Relaxed structures: La0.5Bi0.5Sc0.5Y0.5O3/SrHfO3 on SrHfO3(001)

Each layer is strained to the substrate's lattice, and an alloy is one ordered cell. In a superlattice, the layers' middles were held while the interfaces relaxed.

Bulk La0.5Bi0.5Sc0.5Y0.5O3, strained in its (001) plane, started from a⁻a⁻c⁺ tilts (La0.5Bi0.5Sc0.5Y0.5O3), relaxed in r2SCAN:
{"group": "P-1", "cell": {"a": 5.78, "b": 5.78, "c": 8.386, "alpha": 90.16, "beta": 90.41, "gamma": 90.0}, "sites": [["Bi", "2i", 0.4695, 0.9866, 0.7513], ["La", "2i", 0.0423, 0.4931, 0.2511], ["O", "2i", 0.0373, 0.1093, 0.7585], ["O", "2i", 0.178, 0.6922, 0.9504], ["O", "2i", 0.1927, 0.6713, 0.5487], ["O", "2i", 0.304, 0.1803, 0.069], ["O", "2i", 0.3133, 0.2033, 0.4263], ["O", "2i", 0.4627, 0.6277, 0.2575], ["Sc", "1a", 0, 0, 0], ["Sc", "1h", 0.5, 0.5, 0.5], ["Y", "1b", 0, 0, 0.5], ["Y", "1e", 0.5, 0.5, 0]]}

Bulk La0.5Bi0.5Sc0.5Y0.5O3, strained in its (001) plane, started from a⁻a⁻c⁻ tilts (La0.5Bi0.5Sc0.5Y0.5O3), relaxed in r2SCAN:
{"group": "P-1", "cell": {"a": 5.78, "b": 5.78, "c": 8.527, "alpha": 90.52, "beta": 91.3, "gamma": 90.0}, "sites": [["Bi", "2i", 0.4312, 0.9954, 0.222], ["La", "2i", 0.0053, 0.494, 0.2705], ["O", "2i", 0.0412, 0.9023, 0.239], ["O", "2i", 0.1907, 0.2924, 0.0671], ["O", "2i", 0.1938, 0.6772, 0.5252], ["O", "2i", 0.2857, 0.2287, 0.4216], ["O", "2i", 0.3097, 0.8293, 0.9709], ["O", "2i", 0.4679, 0.3938, 0.7427], ["Sc", "1a", 0, 0, 0], ["Sc", "1h", 0.5, 0.5, 0.5], ["Y", "1b", 0, 0, 0.5], ["Y", "1e", 0.5, 0.5, 0]]}

A superlattice of the two layers (6 Bi, 13 Hf, 5 La, 72 O, 6 Sc, 13 Sr and 5 Y atoms), relaxed in r2SCAN:
120
Lattice="5.78 0 0 0 5.78 0 0.0652 0.1653 49.6009" pbc="T T T"
Sc 0.057 0.027 0.018
Hf 2.827 2.894 0.012
O 4.1 1.264 0.468
O 4.592 4.078 0.485
O 0.599 0.222 2.047
Bi 5.657 2.703 1.972
O 2.26 3.069 2.081
La 2.92 5.564 2.082
O 4.61 3.986 3.522
O 3.929 1.153 3.733
Sc 2.917 2.914 4.144
Y 0.007 5.784 4.187
O 1.948 4.709 4.532
O 1.208 1.828 4.803
O 3.652 2.704 6.211
La 2.862 0.282 6.265
Bi 0.096 3.078 6.282
O 5.162 5.613 6.357
O 1.064 1.813 7.807
O 1.802 4.808 7.97
Sc 0.024 0.06 8.386
Y 2.914 2.95 8.386
O 4.026 1.092 8.802
O 4.763 4.087 8.965
O 0.661 0.29 10.411
Bi 5.732 2.789 10.471
O 2.182 3.181 10.545
La 2.96 5.611 10.492
O 4.639 4.055 11.961
O 3.915 1.201 12.17
Y 0.036 0.09 12.579
Sc 2.926 2.98 12.579
O 1.937 4.759 12.988
O 1.213 1.905 13.197
O 3.67 2.779 14.613
La 2.891 0.35 14.666
Bi 0.119 3.172 14.687
O 5.19 5.67 14.746
O 1.082 1.87 16.196
O 1.815 4.863 16.352
Sc 0.039 0.123 16.771
Y 2.93 3.007 16.775
O 4.015 1.125 17.162
O 4.786 4.136 17.363
O 0.662 0.334 18.799
La 2.965 5.671 18.845
Bi 5.758 2.892 18.904
O 2.176 3.272 18.933
O 4.571 4.131 20.365
O 3.835 1.218 20.585
Y 5.769 0.187 20.963
Sc 2.921 3.002 21.034
O 1.19 1.929 21.531
O 1.646 4.593 21.557
Sr 2.877 0.374 23.043
Bi 0.33 3.343 23.009
O 3.494 2.948 23.069
O 5.296 5.721 23.137
O 1.324 1.811 24.714
O 1.645 4.639 24.739
Hf 5.804 0.185 25.1
Hf 3.029 3.07 25.086
O 4.217 1.441 25.471
O 4.536 4.371 25.54
O 0.506 0.272 27.14
O 2.538 3.127 27.138
Sr 0.053 2.919 27.16
Sr 2.998 5.799 27.186
O 4.233 1.435 28.893
O 4.589 4.325 28.886
Hf 0.078 0.17 29.183
Hf 2.96 3.055 29.177
O 1.338 1.796 29.495
O 1.704 4.688 29.478
Sr 2.93 0.312 31.231
O 3.358 2.975 31.226
Sr 0.098 3.203 31.228
O 5.451 5.86 31.225
O 1.324 1.797 32.971
O 1.696 4.687 32.971
Hf 0.065 0.165 33.269
Hf 2.955 3.055 33.269
O 4.214 1.423 33.567
O 4.586 4.313 33.567
O 0.466 0.251 35.31
Sr 5.814 2.908 35.31
O 2.554 3.141 35.31
Sr 2.986 5.798 35.31
O 4.214 1.423 37.054
O 4.586 4.313 37.054
Hf 0.065 0.165 37.352
Hf 2.955 3.055 37.352
O 1.324 1.797 37.65
O 1.696 4.687 37.65
Sr 2.924 0.312 39.393
O 3.356 2.97 39.393
Sr 0.096 3.202 39.393
O 5.444 5.86 39.393
O 1.321 1.803 41.147
O 1.697 4.692 41.15
Hf 0.063 0.169 41.448
Hf 2.955 3.059 41.439
O 4.209 1.426 41.738
O 4.586 4.315 41.739
O 0.454 0.261 43.494
Sr 5.812 2.917 43.489
O 2.56 3.142 43.493
Sr 2.98 5.81 43.49
O 4.584 4.321 45.237
O 4.205 1.435 45.252
Hf 2.952 3.072 45.531
Hf 5.836 0.182 45.562
O 1.32 1.817 45.841
O 1.7 4.702 45.83
Sr 2.929 0.338 47.555
O 3.368 2.988 47.603
Sr 0.082 3.252 47.562
O 5.429 5.836 47.587
O 1.279 1.897 49.284
O 1.833 4.795 49.356
